Relaxed point defects in Ac2InAlO6 (R-3)

Each is one defect in a periodic cell, named by the atoms that it adds and removes. Nearby atoms may have rearranged, and its site needn't be the most stable one. Unless it was free, the lattice is the bulk crystal's, which may come from another functional.

One interstitial H atom (Ac8Al4HIn4O24, net moment 1 μB), relaxed in r2SCAN with the lattice free:
41
Lattice="5.6904 3.2539 -4.7259 5.6557 -3.2642 4.6753 0.0263 -6.5561 -4.7278" pbc="T T T"
O 5.883 -1.712 -8.06
O 4.384 -4.119 -7.832
Al 2.829 -4.949 -7.031
Ac 5.76 -3.298 -5.9
O 9.667 -5.68 -5.709
O 6.86 -0.741 -5.71
O 3.985 -5.636 -5.644
In 2.864 -1.648 -4.724
In 5.685 3.217 -4.745
O 4.536 -2.624 -3.79
Ac 8.536 -4.989 -3.541
Ac 2.83 -4.929 -3.541
Ac 5.722 -0.105 -3.527
O 7.196 -2.654 -3.407
O 8.667 -0.07 -3.366
O 5.87 -4.984 -3.33
O 1.571 -2.666 -3.349
O 3.017 -0.074 -3.243
Al 0.022 -3.295 -2.387
Al 5.674 -3.322 -2.397
Al 8.512 1.59 -2.395
O 6.95 -8.845 -1.461
O 2.69 -6.556 -1.459
O 4.149 -3.963 -1.451
O 9.825 -3.96 -1.475
O 5.524 -1.637 -1.456
O 8.272 -6.538 -1.429
Ac 8.452 -1.684 -1.352
O 6.962 0.931 -1.448
Ac 5.679 -6.576 -1.239
Ac 2.822 -1.67 -1.228
O 6.852 -3.948 -1.007
In 2.862 -4.941 -0.057
In 5.664 -0.032 -0.019
H 9.946 -1.679 0.406
O 4.507 -5.891 0.907
O 1.65 -0.992 0.932
O 7.372 -0.994 0.895
Ac 5.679 -3.283 1.157
O 4.374 -1.024 1.393
O 5.612 -4.855 3.151
